Relaxed structures from a DFT study of AlMeCl2 adsorbed on bare NiSi(010), in the setting Pnma, whose b is the shortest axis

They can include metastable forms and reference structures, such as a clean host or a free molecule. Learned potentials proposed many of the starting structures, and made any amorphous part.

A slab (AlCCl2H3Ni40Si40), relaxed in r2SCAN+rVV10 with the first 32 atoms held:
87
Lattice="10.1792 0 0 0 11.0949 0 0 0 28" pbc="T T F"
Si 4.181 0.468 5
Si 9.271 0.468 5
Si 1.636 2.305 5
Si 6.726 2.305 5
Ni 5.048 3.819 5
Ni 10.138 3.819 5
Ni 2.503 4.502 5
Ni 7.593 4.502 5
Si 4.181 6.016 5
Si 9.271 6.016 5
Si 1.636 7.853 5
Si 6.726 7.853 5
Ni 5.048 9.367 5
Ni 10.138 9.367 5
Ni 2.503 10.049 5
Ni 7.593 10.049 5
Ni 2.586 1.046 6.674
Ni 7.676 1.046 6.674
Ni 0.041 1.728 6.674
Ni 5.131 1.728 6.674
Si 3.453 3.242 6.674
Si 8.543 3.242 6.674
Si 0.908 5.079 6.674
Si 5.998 5.079 6.674
Ni 2.586 6.593 6.674
Ni 7.676 6.593 6.674
Ni 0.041 7.276 6.674
Ni 5.131 7.276 6.674
Si 3.453 8.79 6.674
Si 8.543 8.79 6.674
Si 0.908 10.627 6.674
Si 5.998 10.627 6.674
Si 4.183 5.841 8.187
Si 9.266 5.84 8.186
Si 1.622 8.035 8.191
Si 6.727 8.028 8.188
Si 4.189 0.572 8.434
Si 9.248 0.563 8.396
Si 1.626 2.214 8.404
Si 6.715 2.2 8.422
Ni 5.034 3.719 8.36
Ni 10.112 3.723 8.392
Ni 2.471 4.399 8.369
Ni 7.556 4.394 8.359
Ni 5.02 9.467 8.359
Ni 10.088 9.485 8.401
Ni 7.573 10.144 8.366
Ni 2.49 10.155 8.372
Ni 2.586 6.616 9.602
Ni 7.667 6.609 9.602
Ni 5.133 7.245 9.612
Ni 0.011 7.271 9.606
Si 5.981 5.135 9.917
Si 0.875 5.192 9.902
Si 3.428 8.702 9.896
Si 8.453 8.722 9.978
Ni 2.557 1.099 10.213
Ni 7.663 1.084 10.212
Ni 10.175 1.693 10.17
Si 3.569 3.312 10.176
Si 8.485 3.285 10.197
Si 6.097 10.515 10.19
Si 0.954 10.573 10.186
Ni 5.134 1.657 10.268
Si 1.589 2.797 11.501
Ni 10.043 4.178 11.548
Ni 2.5 4.941 11.464
Ni 7.544 4.948 11.532
Ni 5.005 8.907 11.491
Ni 10.116 8.937 11.479
Si 4.139 0.014 11.569
Si 9.227 0.015 11.615
Ni 5.024 4.177 11.635
Si 4.291 6.406 11.586
Si 9.351 6.416 11.57
Si 6.793 7.39 11.572
Si 1.726 7.453 11.568
Ni 2.447 9.677 11.6
Si 6.713 2.642 11.835
Ni 7.501 9.642 11.786
Cl 9.635 0.965 13.656
Al 7.38 1.48 13.93
Cl 6.748 10.435 13.896
C 7.187 2.286 15.683
H 7.705 3.247 15.731
H 6.134 2.475 15.909
H 7.586 1.644 16.472

A slab (AlCCl2H3Ni40Si40), relaxed in r2SCAN+rVV10 with the first 32 atoms held:
87
Lattice="10.1792 0 0 0 11.0949 0 0 0 28" pbc="T T F"
Si 4.181 0.468 5
Si 9.271 0.468 5
Si 1.636 2.305 5
Si 6.726 2.305 5
Ni 5.048 3.819 5
Ni 10.138 3.819 5
Ni 2.503 4.502 5
Ni 7.593 4.502 5
Si 4.181 6.016 5
Si 9.271 6.016 5
Si 1.636 7.853 5
Si 6.726 7.853 5
Ni 5.048 9.367 5
Ni 10.138 9.367 5
Ni 2.503 10.049 5
Ni 7.593 10.049 5
Ni 2.586 1.046 6.674
Ni 7.676 1.046 6.674
Ni 0.041 1.728 6.674
Ni 5.131 1.728 6.674
Si 3.453 3.242 6.674
Si 8.543 3.242 6.674
Si 0.908 5.079 6.674
Si 5.998 5.079 6.674
Ni 2.586 6.593 6.674
Ni 7.676 6.593 6.674
Ni 0.041 7.276 6.674
Ni 5.131 7.276 6.674
Si 3.453 8.79 6.674
Si 8.543 8.79 6.674
Si 0.908 10.627 6.674
Si 5.998 10.627 6.674
Si 4.184 5.841 8.187
Si 9.265 5.84 8.186
Si 1.622 8.035 8.191
Si 6.727 8.027 8.188
Si 4.189 0.572 8.433
Si 9.248 0.563 8.396
Si 1.626 2.214 8.404
Si 6.715 2.2 8.422
Ni 5.034 3.719 8.36
Ni 10.112 3.723 8.392
Ni 2.471 4.399 8.369
Ni 7.556 4.394 8.359
Ni 5.02 9.467 8.359
Ni 10.088 9.486 8.401
Ni 7.572 10.144 8.366
Ni 2.49 10.155 8.372
Ni 2.586 6.616 9.602
Ni 7.667 6.609 9.602
Ni 5.133 7.245 9.613
Ni 0.011 7.271 9.606
Si 5.981 5.135 9.918
Si 0.875 5.192 9.902
Si 3.428 8.702 9.896
Si 8.453 8.722 9.979
Ni 2.557 1.099 10.212
Ni 7.663 1.084 10.213
Ni 10.175 1.693 10.17
Si 3.57 3.312 10.176
Si 8.485 3.285 10.197
Si 6.096 10.515 10.19
Si 0.954 10.573 10.186
Ni 5.134 1.657 10.268
Si 1.589 2.798 11.499
Ni 10.043 4.178 11.547
Ni 2.5 4.941 11.464
Ni 7.544 4.948 11.532
Ni 5.005 8.906 11.491
Ni 10.116 8.937 11.479
Si 4.139 0.014 11.568
Si 9.227 0.015 11.616
Ni 5.024 4.178 11.636
Si 4.291 6.407 11.586
Si 9.351 6.417 11.57
Si 6.793 7.39 11.572
Si 1.726 7.454 11.568
Ni 2.447 9.677 11.6
Si 6.713 2.642 11.835
Ni 7.501 9.642 11.786
Cl 9.634 0.966 13.657
Al 7.38 1.482 13.931
Cl 6.749 10.437 13.898
C 7.183 2.283 15.686
H 7.69 3.25 15.736
H 6.128 2.458 15.915
H 7.592 1.644 16.472

A slab (AlCCl2H3Ni40Si40), relaxed in r2SCAN+rVV10 with the first 32 atoms held:
87
Lattice="10.1792 0 0 0 11.0949 0 0 0 28" pbc="T T F"
Si 4.181 0.468 5
Si 9.271 0.468 5
Si 1.636 2.305 5
Si 6.726 2.305 5
Ni 5.048 3.819 5
Ni 10.138 3.819 5
Ni 2.503 4.502 5
Ni 7.593 4.502 5
Si 4.181 6.016 5
Si 9.271 6.016 5
Si 1.636 7.853 5
Si 6.726 7.853 5
Ni 5.048 9.367 5
Ni 10.138 9.367 5
Ni 2.503 10.049 5
Ni 7.593 10.049 5
Ni 2.586 1.046 6.674
Ni 7.676 1.046 6.674
Ni 0.041 1.728 6.674
Ni 5.131 1.728 6.674
Si 3.453 3.242 6.674
Si 8.543 3.242 6.674
Si 0.908 5.079 6.674
Si 5.998 5.079 6.674
Ni 2.586 6.593 6.674
Ni 7.676 6.593 6.674
Ni 0.041 7.276 6.674
Ni 5.131 7.276 6.674
Si 3.453 8.79 6.674
Si 8.543 8.79 6.674
Si 0.908 10.627 6.674
Si 5.998 10.627 6.674
Si 4.165 5.838 8.193
Si 9.265 5.839 8.187
Si 1.641 8.025 8.184
Si 6.724 8.033 8.186
Ni 10.105 9.466 8.337
Si 4.175 0.568 8.414
Si 9.265 0.569 8.422
Si 1.61 2.199 8.403
Si 6.721 2.203 8.422
Ni 5.031 3.719 8.378
Ni 10.114 3.717 8.371
Ni 2.456 4.381 8.415
Ni 7.567 4.39 8.39
Ni 5.016 9.474 8.366
Ni 2.487 10.146 8.374
Ni 7.573 10.155 8.372
Ni 2.559 6.603 9.625
Ni 7.67 6.626 9.61
Ni 0.033 7.27 9.586
Ni 5.126 7.258 9.606
Si 5.967 5.17 9.909
Si 3.418 8.695 9.907
Si 8.524 8.733 9.91
Si 0.806 5.16 9.953
Ni 2.543 1.073 10.184
Ni 7.656 1.114 10.246
Ni 5.098 1.671 10.238
Si 3.482 3.287 10.195
Si 0.937 10.518 10.172
Si 6.064 10.547 10.19
Ni 0.013 1.632 10.26
Si 8.714 3.372 10.255
Ni 2.448 4.969 11.527
Ni 7.572 4.964 11.491
Si 9.28 6.563 11.543
Ni 5.009 8.906 11.513
Ni 10.106 8.889 11.543
Si 1.562 2.728 11.612
Si 6.686 2.794 11.553
Ni 4.967 4.203 11.61
Si 4.268 6.427 11.572
Si 1.746 7.437 11.605
Si 6.799 7.444 11.587
Ni 2.434 9.659 11.609
Ni 7.533 9.659 11.632
Si 4.129 11.086 11.593
Si 9.233 11.093 11.659
Ni 10.112 4.373 11.86
Cl 2.169 2.137 13.698
Al 1.793 4.497 13.778
Cl 9.796 4.249 14.189
H 3.86 5.118 15.12
C 2.786 5.25 15.263
H 2.591 6.323 15.339
H 2.497 4.783 16.207

A slab (AlCCl2H3Ni40Si40), relaxed in r2SCAN+rVV10 with the first 32 atoms held:
87
Lattice="10.1792 0 0 0 11.0949 0 0 0 28" pbc="T T F"
Si 4.181 0.468 5
Si 9.271 0.468 5
Si 1.636 2.305 5
Si 6.726 2.305 5
Ni 5.048 3.819 5
Ni 10.138 3.819 5
Ni 2.503 4.502 5
Ni 7.593 4.502 5
Si 4.181 6.016 5
Si 9.271 6.016 5
Si 1.636 7.853 5
Si 6.726 7.853 5
Ni 5.048 9.367 5
Ni 10.138 9.367 5
Ni 2.503 10.049 5
Ni 7.593 10.049 5
Ni 2.586 1.046 6.674
Ni 7.676 1.046 6.674
Ni 0.041 1.728 6.674
Ni 5.131 1.728 6.674
Si 3.453 3.242 6.674
Si 8.543 3.242 6.674
Si 0.908 5.079 6.674
Si 5.998 5.079 6.674
Ni 2.586 6.593 6.674
Ni 7.676 6.593 6.674
Ni 0.041 7.276 6.674
Ni 5.131 7.276 6.674
Si 3.453 8.79 6.674
Si 8.543 8.79 6.674
Si 0.908 10.627 6.674
Si 5.998 10.627 6.674
Si 4.185 5.845 8.186
Si 9.268 5.845 8.19
Si 1.634 8.03 8.191
Si 6.706 8.022 8.192
Ni 2.47 4.411 8.335
Si 4.164 0.577 8.414
Si 9.259 0.576 8.412
Si 1.627 2.221 8.4
Si 6.721 2.202 8.429
Ni 5.032 3.721 8.375
Ni 10.114 3.72 8.372
Ni 7.56 4.398 8.359
Ni 4.997 9.481 8.398
Ni 10.124 9.491 8.432
Ni 2.485 10.149 8.374
Ni 7.58 10.149 8.37
Ni 2.58 6.604 9.596
Ni 7.664 6.6 9.616
Ni 0.041 7.247 9.626
Ni 5.101 7.259 9.627
Si 0.89 5.143 9.909
Si 5.961 5.158 9.914
Si 8.489 8.68 9.886
Si 3.352 8.714 9.985
Ni 2.556 1.159 10.22
Ni 0.021 1.679 10.212
Ni 5.086 1.686 10.234
Si 8.591 3.326 10.186
Si 3.488 3.364 10.171
Si 1.061 10.546 10.247
Si 6.083 10.563 10.178
Ni 7.651 1.114 10.267
Ni 2.467 4.989 11.549
Ni 7.548 4.953 11.529
Ni 5.037 8.944 11.467
Ni 10.116 8.92 11.484
Si 4.083 11.053 11.487
Si 9.23 0.033 11.607
Si 1.597 2.791 11.638
Si 6.677 2.764 11.637
Ni 4.979 4.195 11.62
Ni 10.071 4.211 11.624
Si 4.294 6.42 11.605
Si 9.339 6.418 11.586
Si 1.661 7.331 11.555
Si 6.787 7.408 11.59
Ni 7.546 9.629 11.617
Ni 2.421 9.534 11.874
Cl 9.613 0.624 13.747
Al 0.206 9.474 13.752
Cl 2.314 9.902 14.237
H 8.363 8.532 14.975
H 9.775 7.505 15.228
C 9.439 8.543 15.165
H 9.616 9.017 16.135

A slab (AlCCl2H3Ni40Si40), relaxed in r2SCAN+rVV10 with the first 32 atoms held:
87
Lattice="10.1792 0 0 0 11.0949 0 0 0 28" pbc="T T F"
Si 4.181 0.468 5
Si 9.271 0.468 5
Si 1.636 2.305 5
Si 6.726 2.305 5
Ni 5.048 3.819 5
Ni 10.138 3.819 5
Ni 2.503 4.502 5
Ni 7.593 4.502 5
Si 4.181 6.016 5
Si 9.271 6.016 5
Si 1.636 7.853 5
Si 6.726 7.853 5
Ni 5.048 9.367 5
Ni 10.138 9.367 5
Ni 2.503 10.049 5
Ni 7.593 10.049 5
Ni 2.586 1.046 6.674
Ni 7.676 1.046 6.674
Ni 0.041 1.728 6.674
Ni 5.131 1.728 6.674
Si 3.453 3.242 6.674
Si 8.543 3.242 6.674
Si 0.908 5.079 6.674
Si 5.998 5.079 6.674
Ni 2.586 6.593 6.674
Ni 7.676 6.593 6.674
Ni 0.041 7.276 6.674
Ni 5.131 7.276 6.674
Si 3.453 8.79 6.674
Si 8.543 8.79 6.674
Si 0.908 10.627 6.674
Si 5.998 10.627 6.674
Si 4.192 5.848 8.194
Si 9.262 5.858 8.195
Si 1.622 8.027 8.194
Si 6.731 8.007 8.206
Ni 7.562 4.408 8.345
Si 4.173 0.558 8.418
Si 9.243 0.567 8.408
Si 1.627 2.214 8.407
Si 6.726 2.193 8.44
Ni 5.037 3.719 8.365
Ni 10.119 3.732 8.38
Ni 2.478 4.405 8.355
Ni 5.022 9.459 8.37
Ni 10.095 9.482 8.401
Ni 2.476 10.148 8.387
Ni 7.571 10.143 8.352
Ni 2.591 6.613 9.611
Ni 5.129 7.246 9.644
Ni 0.024 7.27 9.634
Ni 7.683 6.611 9.671
Si 5.982 5.134 9.918
Si 0.887 5.179 9.898
Si 3.425 8.707 9.907
Si 8.47 8.743 9.938
Ni 2.536 1.088 10.222
Ni 0 1.703 10.172
Ni 5.109 1.664 10.231
Si 3.521 3.314 10.158
Si 8.545 3.303 10.155
Si 6.104 10.527 10.198
Si 0.859 10.594 10.213
Ni 7.666 1.088 10.285
Ni 2.471 4.943 11.499
Ni 7.55 4.901 11.535
Ni 5.013 8.951 11.487
Si 4.125 0.021 11.568
Si 1.597 2.776 11.554
Ni 4.994 4.156 11.617
Ni 10.064 4.173 11.563
Si 4.275 6.375 11.599
Si 9.36 6.374 11.564
Si 6.724 7.371 11.587
Si 1.756 7.479 11.569
Ni 10.059 8.882 11.562
Ni 2.408 9.711 11.571
Si 6.69 2.705 11.682
Si 9.256 0.127 11.822
Ni 7.565 9.64 11.766
C 9.755 0.831 13.5
Al 8.671 8.241 13.45
H 0.666 0.876 13.567
H 9.361 1.842 13.623
Cl 7.188 9.767 14.149
H 9.382 0.212 14.316
Cl 9.398 7.288 15.176

A slab (AlCCl2H3Ni40Si40), relaxed in rev-vdW-DF2 with the first 32 atoms held:
87
Lattice="10.2708 0 0 0 11.1947 0 0 0 28.252" pbc="T T F"
Si 4.219 0.472 5.045
Si 9.354 0.472 5.045
Si 1.651 2.326 5.045
Si 6.787 2.326 5.045
Ni 5.093 3.853 5.045
Ni 10.229 3.853 5.045
Ni 2.526 4.543 5.045
Ni 7.661 4.543 5.045
Si 4.219 6.07 5.045
Si 9.354 6.07 5.045
Si 1.651 7.924 5.045
Si 6.787 7.924 5.045
Ni 5.093 9.451 5.045
Ni 10.229 9.451 5.045
Ni 2.526 10.139 5.045
Ni 7.661 10.139 5.045
Ni 2.609 1.055 6.734
Ni 7.745 1.055 6.734
Ni 0.041 1.744 6.734
Ni 5.177 1.744 6.734
Si 3.484 3.271 6.734
Si 8.62 3.271 6.734
Si 0.916 5.125 6.734
Si 6.052 5.125 6.734
Ni 2.609 6.652 6.734
Ni 7.745 6.652 6.734
Ni 0.041 7.341 6.734
Ni 5.177 7.341 6.734
Si 3.484 8.869 6.734
Si 8.62 8.869 6.734
Si 0.916 10.723 6.734
Si 6.052 10.723 6.734
Si 4.209 5.914 8.272
Si 9.341 5.91 8.272
Si 1.627 8.088 8.278
Si 6.776 8.082 8.273
Ni 5.074 3.763 8.428
Ni 2.494 4.444 8.434
Ni 7.626 4.437 8.428
Ni 5.066 9.549 8.427
Ni 2.511 10.237 8.436
Ni 7.638 10.225 8.435
Si 4.213 0.574 8.505
Si 9.318 0.564 8.464
Si 1.628 2.237 8.475
Si 6.758 2.223 8.49
Ni 10.202 3.766 8.457
Ni 10.18 9.567 8.473
Ni 2.607 6.683 9.726
Ni 7.734 6.671 9.715
Ni 0.011 7.33 9.729
Ni 5.177 7.306 9.732
Si 0.897 5.225 9.986
Si 6.045 5.172 9.997
Si 3.471 8.794 9.981
Si 8.541 8.807 10.061
Ni 10.267 1.711 10.243
Si 3.588 3.336 10.248
Ni 2.582 1.106 10.287
Ni 7.727 1.094 10.283
Ni 5.177 1.676 10.348
Si 8.57 3.316 10.274
Si 6.143 10.614 10.267
Si 0.97 10.67 10.262
Si 1.605 2.78 11.629
Ni 10.145 4.187 11.64
Ni 2.523 4.946 11.573
Ni 7.611 4.965 11.637
Ni 5.05 9.02 11.599
Ni 10.209 9.051 11.586
Si 9.305 0.039 11.7
Si 4.18 0.054 11.701
Ni 5.073 4.181 11.717
Si 4.336 6.414 11.709
Si 9.446 6.425 11.695
Si 6.857 7.493 11.691
Si 1.752 7.57 11.697
Ni 2.48 9.797 11.693
Si 6.77 2.644 11.918
Ni 7.573 9.751 11.874
Cl 9.711 1.007 13.772
Al 7.439 1.513 14.036
Cl 6.806 10.55 13.998
C 7.217 2.331 15.793
H 7.708 3.315 15.831
H 6.15 2.484 16.016
H 7.643 1.703 16.59

A slab (AlCCl2H3Ni40Si40), relaxed in vdW-DF2 with the first 32 atoms held:
87
Lattice="10.5823 0 0 0 11.5342 0 0 0 29.1088" pbc="T T F"
Si 4.347 0.486 5.198
Si 9.638 0.486 5.198
Si 1.701 2.396 5.198
Si 6.992 2.396 5.198
Ni 5.248 3.97 5.198
Ni 10.54 3.97 5.198
Ni 2.602 4.68 5.198
Ni 7.894 4.68 5.198
Si 4.347 6.254 5.198
Si 9.638 6.254 5.198
Si 1.701 8.164 5.198
Si 6.992 8.164 5.198
Ni 5.248 9.738 5.198
Ni 10.54 9.738 5.198
Ni 2.602 10.447 5.198
Ni 7.894 10.447 5.198
Ni 2.688 1.087 6.938
Ni 7.98 1.087 6.938
Ni 0.043 1.796 6.938
Ni 5.334 1.796 6.938
Si 3.59 3.37 6.938
Si 8.881 3.37 6.938
Si 0.944 5.28 6.938
Si 6.236 5.28 6.938
Ni 2.688 6.854 6.938
Ni 7.98 6.854 6.938
Ni 0.043 7.564 6.938
Ni 5.334 7.564 6.938
Si 3.59 9.138 6.938
Si 8.881 9.138 6.938
Si 0.944 11.048 6.938
Si 6.236 11.048 6.938
Si 1.663 2.409 8.64
Ni 5.255 3.972 8.648
Si 4.308 6.205 8.603
Si 9.608 6.21 8.63
Si 1.655 8.217 8.626
Si 6.964 8.22 8.614
Ni 2.615 10.449 8.637
Si 4.35 0.487 8.672
Si 9.59 0.485 8.651
Si 6.965 2.384 8.672
Ni 10.541 3.988 8.673
Ni 2.6 4.638 8.66
Ni 7.898 4.622 8.684
Ni 5.254 9.785 8.664
Ni 10.528 9.797 8.713
Ni 7.895 10.437 8.664
Si 6.227 5.333 10.338
Ni 2.663 6.916 10.311
Ni 7.937 6.891 10.282
Ni 5.289 7.519 10.272
Ni 10.576 7.529 10.339
Si 3.591 9.091 10.337
Ni 2.686 1.137 10.363
Ni 0.014 1.74 10.401
Si 3.67 3.321 10.395
Si 0.963 5.364 10.356
Si 8.826 9.088 10.423
Si 6.312 11.048 10.449
Si 1.016 11.094 10.412
Ni 7.96 1.13 10.459
Ni 5.348 1.719 10.489
Si 8.864 3.297 10.45
Ni 2.624 4.723 11.847
Ni 10.538 9.696 11.844
Ni 10.526 4.038 11.862
Ni 5.23 4.062 11.919
Ni 7.831 4.714 11.863
Ni 5.197 9.688 11.877
Ni 2.594 10.371 11.93
Si 9.605 0.245 11.98
Si 1.717 2.6 11.959
Si 9.604 6.16 12.019
Si 6.905 8.113 12.039
Si 4.306 0.331 12.069
Si 4.369 6.219 12.063
Si 1.708 8.222 12.058
Ni 7.822 10.28 12.118
Si 6.952 2.534 12.227
Cl 9.87 1.318 14.225
Al 7.56 1.595 14.474
Cl 7.038 10.946 14.51
C 7.158 2.575 16.124
H 7.556 3.593 16.082
H 6.077 2.647 16.274
H 7.586 2.078 16.998

A slab (AlCCl2H3Ni40Si40), relaxed in rev-vdW-DF2 with the first 32 atoms held:
87
Lattice="10.2708 0 0 0 11.1947 0 0 0 28.252" pbc="T T F"
Si 4.219 0.472 5.045
Si 9.354 0.472 5.045
Si 1.651 2.326 5.045
Si 6.787 2.326 5.045
Ni 5.093 3.853 5.045
Ni 10.229 3.853 5.045
Ni 2.526 4.543 5.045
Ni 7.661 4.543 5.045
Si 4.219 6.07 5.045
Si 9.354 6.07 5.045
Si 1.651 7.924 5.045
Si 6.787 7.924 5.045
Ni 5.093 9.451 5.045
Ni 10.229 9.451 5.045
Ni 2.526 10.139 5.045
Ni 7.661 10.139 5.045
Ni 2.609 1.055 6.734
Ni 7.745 1.055 6.734
Ni 0.041 1.744 6.734
Ni 5.177 1.744 6.734
Si 3.484 3.271 6.734
Si 8.62 3.271 6.734
Si 0.916 5.125 6.734
Si 6.052 5.125 6.734
Ni 2.609 6.652 6.734
Ni 7.745 6.652 6.734
Ni 0.041 7.341 6.734
Ni 5.177 7.341 6.734
Si 3.484 8.869 6.734
Si 8.62 8.869 6.734
Si 0.916 10.723 6.734
Si 6.052 10.723 6.734
Si 4.208 5.913 8.286
Si 9.334 5.922 8.286
Si 1.643 8.072 8.279
Si 6.773 8.07 8.284
Ni 5.064 3.778 8.412
Ni 10.218 3.768 8.431
Ni 7.613 4.451 8.431
Ni 5.059 9.542 8.418
Ni 10.202 9.546 8.435
Ni 2.506 10.225 8.429
Ni 7.639 10.219 8.446
Si 4.189 0.556 8.47
Si 9.34 0.557 8.48
Si 1.647 2.232 8.501
Si 6.754 2.257 8.455
Ni 2.503 4.435 8.456
Ni 7.714 6.659 9.749
Ni 0.042 7.324 9.747
Ni 5.171 7.309 9.744
Ni 2.617 6.69 9.752
Si 0.917 5.206 9.975
Si 3.486 8.819 10.002
Si 8.593 8.779 9.996
Si 5.995 5.142 10.06
Ni 7.703 1.079 10.208
Ni 5.164 1.734 10.195
Si 8.628 3.298 10.218
Si 1.011 10.689 10.24
Si 6.004 10.693 10.247
Ni 2.625 1.109 10.308
Ni 0.029 1.713 10.29
Si 3.522 3.329 10.327
Si 9.292 0.076 11.633
Ni 10.163 4.169 11.616
Ni 2.451 4.926 11.602
Ni 7.66 4.9 11.585
Ni 5.051 9.062 11.628
Ni 10.223 9.102 11.564
Ni 7.576 9.844 11.643
Si 4.27 6.425 11.677
Si 9.451 6.397 11.692
Si 1.766 7.625 11.709
Si 6.872 7.598 11.686
Ni 2.52 9.85 11.697
Si 6.811 2.667 11.789
Ni 5.031 4.2 11.844
Si 4.24 0.172 11.908
Si 1.57 2.634 11.873
H 1.278 0.88 13.622
Al 5.609 1.482 13.584
C 1.528 1.953 13.644
Cl 4.662 3.456 14.116
H 2.475 2.098 14.177
H 0.74 2.489 14.199
Cl 6.433 0.432 15.237

A slab (AlCCl2H3Ni40Si40), relaxed in vdW-DF2 with the first 32 atoms held:
87
Lattice="10.5823 0 0 0 11.5342 0 0 0 29.1088" pbc="T T F"
Si 4.347 0.486 5.198
Si 9.638 0.486 5.198
Si 1.701 2.396 5.198
Si 6.992 2.396 5.198
Ni 5.248 3.97 5.198
Ni 10.54 3.97 5.198
Ni 2.602 4.68 5.198
Ni 7.894 4.68 5.198
Si 4.347 6.254 5.198
Si 9.638 6.254 5.198
Si 1.701 8.164 5.198
Si 6.992 8.164 5.198
Ni 5.248 9.738 5.198
Ni 10.54 9.738 5.198
Ni 2.602 10.447 5.198
Ni 7.894 10.447 5.198
Ni 2.688 1.087 6.938
Ni 7.98 1.087 6.938
Ni 0.043 1.796 6.938
Ni 5.334 1.796 6.938
Si 3.59 3.37 6.938
Si 8.881 3.37 6.938
Si 0.944 5.28 6.938
Si 6.236 5.28 6.938
Ni 2.688 6.854 6.938
Ni 7.98 6.854 6.938
Ni 0.043 7.564 6.938
Ni 5.334 7.564 6.938
Si 3.59 9.138 6.938
Si 8.881 9.138 6.938
Si 0.944 11.048 6.938
Si 6.236 11.048 6.938
Si 6.958 2.418 8.626
Ni 5.242 3.982 8.63
Si 4.314 6.192 8.62
Si 9.592 6.212 8.623
Si 1.665 8.213 8.606
Si 6.956 8.212 8.625
Si 4.303 0.486 8.655
Si 9.631 0.483 8.669
Si 1.695 2.383 8.69
Ni 10.556 3.971 8.651
Ni 2.608 4.616 8.708
Ni 7.883 4.633 8.676
Ni 5.246 9.789 8.672
Ni 10.546 9.787 8.665
Ni 2.605 10.444 8.656
Ni 7.9 10.436 8.663
Ni 7.951 1.119 10.339
Ni 5.339 1.779 10.34
Si 0.93 5.364 10.314
Ni 2.646 6.904 10.294
Ni 7.925 6.89 10.324
Ni 0.01 7.531 10.306
Ni 5.293 7.499 10.302
Si 3.593 9.074 10.34
Si 8.888 9.072 10.347
Si 8.895 3.279 10.382
Si 6.204 5.297 10.389
Si 1.021 11.11 10.417
Si 6.208 11.133 10.424
Ni 2.707 1.167 10.514
Ni 0.055 1.747 10.468
Si 3.67 3.328 10.489
Ni 10.482 4.069 11.837
Ni 2.509 4.703 11.822
Ni 7.883 4.68 11.823
Ni 5.209 9.695 11.843
Ni 10.533 9.721 11.853
Ni 2.622 10.373 11.906
Ni 7.856 10.382 11.864
Si 9.584 0.312 11.991
Si 4.239 6.223 12.007
Si 9.601 6.198 12.029
Si 6.968 8.245 12.007
Si 7.028 2.52 12.092
Ni 5.224 4.115 12.078
Si 1.71 8.245 12.05
Si 4.385 0.344 12.189
Si 1.609 2.538 12.209
H 1.402 0.794 14.037
Al 5.77 1.477 13.987
C 1.586 1.87 14.007
H 2.521 2.088 14.523
H 0.779 2.377 14.546
Cl 4.868 3.412 14.639
Cl 6.576 0.273 15.563
